Relaxed structures from a DFT study of these cases:
- the reaction Al(CH3CN)* + CH3CN(g) → Al(CH3CN)2* at a top Al atom (originally bonded to 3 O and 3 F) on fluorinated α-Al2O3(0001), with 15.3 F per nm²
- the reaction Al(CH3CN)2* + 3 F* → Al vacancy + AlF3(CH3CN)2(g) at a top Al atom (originally bonded to 3 O and 3 F) on fluorinated α-Al2O3(0001), with 15.3 F per nm²
- the reaction Al* + 3 F* → Al vacancy + AlF3(g) at a top Al atom (originally bonded to 3 O and 3 F) on fluorinated α-Al2O3(0001), with 15.3 F per nm²
- the reaction Al* + 3 F* + 2 CH3CN(g) → Al vacancy + AlF3(CH3CN)2(g) at a top Al atom (originally bonded to 3 O and 3 F) on fluorinated α-Al2O3(0001), with 15.3 F per nm²
- a top Al atom (originally bonded to 3 O and 3 F) carrying 1 CH3CN on fluorinated α-Al2O3(0001), with 15.3 F per nm²
- a top Al atom (originally bonded to 3 O and 3 F) carrying 2 CH3CN on fluorinated α-Al2O3(0001), with 15.3 F per nm²

They can include metastable forms and reference structures, such as a clean host or a free molecule. Learned potentials proposed many of the starting structures, and made any amorphous part.

A slab (Al42C4F42H6N2O42), relaxed in r2SCAN+rVV10 with the first 28 atoms held:
138
Lattice="12.5758 0 0 -6.2879 10.891 0 0 0 25" pbc="T T F"
F 10.91 0.639 6
F 1.387 1.123 6.001
F 3.873 1.349 6.001
F 6.419 2.195 6.001
F 9.472 2.679 6
F -0.618 2.905 6
F 1.928 3.751 6
F 4.981 4.235 6
F 7.466 4.461 6
F -2.563 5.307 6
F 0.489 5.791 6
F 2.975 6.017 6
F 5.521 6.863 6
F -4.002 7.347 6
F -1.516 7.573 6
F 1.03 8.419 6.001
F 4.082 8.903 6
F 6.568 9.129 6
F -3.462 9.975 6
F -0.409 10.459 6
F 2.077 10.684 6
Al 5.391 1.038 6.824
Al 0.899 2.593 6.824
Al 8.984 4.149 6.824
Al 4.492 5.705 6.824
Al 0.001 7.261 6.824
Al -4.491 8.817 6.824
Al 3.594 10.373 6.824
Al 6.287 3.63 7.146
Al 1.8 5.185 7.147
Al -2.695 6.742 7.147
Al 0.899 9.855 7.147
Al 2.669 0.514 7.165
Al 10.8 2.056 7.163
Al 5.397 8.324 7.163
O 9.574 0.929 8.035
O 2.31 2.14 8.032
O 6.985 7.825 8.037
O 4.278 0.08 8.076
O 6.769 0.555 8.069
O -0.203 1.641 8.079
O 5.121 2.483 8.073
O 7.868 3.192 8.07
O 10.37 3.667 8.075
O 0.629 4.052 8.066
O 3.387 4.752 8.07
O 5.88 5.215 8.069
O 8.713 5.584 8.07
O -1.111 6.3 8.075
O 1.387 6.782 8.072
O 4.219 7.146 8.074
O -3.093 8.322 8.069
O -0.28 8.704 8.075
O 2.467 9.409 8.066
O 4.97 9.895 8.082
O -4.766 10.244 8.082
Al 8.084 1.553 8.849
Al 3.593 3.114 8.867
Al -0.889 4.66 8.869
Al 7.189 6.221 8.852
Al 2.7 7.786 8.868
Al -1.808 9.338 8.869
Al 0.004 0.001 9.128
Al 5.379 1.042 9.424
Al 0.913 2.581 9.399
Al 8.99 4.138 9.421
Al 4.493 5.708 9.42
Al 0 7.262 9.425
Al -4.51 8.821 9.406
Al 3.605 10.385 9.4
O 8.345 0.107 10.238
O 11.117 0.5 10.192
O 1.174 1.016 10.173
O 9.203 2.515 10.246
O -0.602 3.228 10.25
O 2.213 3.613 10.239
O 2.974 6.338 10.248
O 5.802 6.699 10.245
O 8.312 7.171 10.243
O 3.794 8.749 10.247
O 6.58 9.369 10.199
O 3.873 1.675 10.253
O 6.694 2.04 10.255
O 4.714 4.081 10.256
O 7.47 4.768 10.256
O -2.289 5.14 10.26
O 0.209 5.636 10.26
O -1.516 7.894 10.267
O 1.3 8.26 10.262
O -3.195 9.807 10.259
O -0.689 10.307 10.259
Al 2.592 0.53 11.103
Al 10.855 1.994 11.088
Al -2.69 6.738 11.139
Al 5.422 8.367 11.079
Al 0.896 9.853 11.147
Al 6.287 3.629 11.157
Al 1.8 5.187 11.154
Al 8.105 1.558 11.423
Al 7.179 6.229 11.433
Al 3.588 3.104 11.459
Al -0.9 4.643 11.465
Al 2.716 7.779 11.461
Al -1.817 9.364 11.463
F 7.104 0.411 12.343
F 9.614 1.228 12.31
F 2.555 1.966 12.327
F 5.105 2.814 12.332
F 7.61 2.995 12.342
F -1.886 3.448 12.321
F 0.613 4.372 12.334
F 3.105 4.568 12.326
F 6.194 5.072 12.341
F 8.682 5.934 12.339
F -1.413 6.099 12.341
F 1.696 6.629 12.331
F 4.239 7.486 12.299
F 6.706 7.69 12.327
F -2.813 8.179 12.349
F -0.304 9.066 12.34
F 2.205 9.238 12.339
F -2.351 10.803 12.323
F -0.409 1.464 12.414
F 5.184 9.709 12.421
F -4.805 10.63 12.418
Al 6.226 10.833 13.155
H -3.562 7.275 14.387
H 8.135 0.437 14.53
N 7.003 9.625 14.526
N 11.23 0.505 14.558
H 8.592 2.142 14.653
C 10.143 0.79 14.796
H 7.442 6.563 14.791
C 7.506 8.621 14.765
C 8.14 7.366 15.036
C 8.78 1.145 15.057
H 8.575 1.118 16.127
H -4.145 7.308 16.084
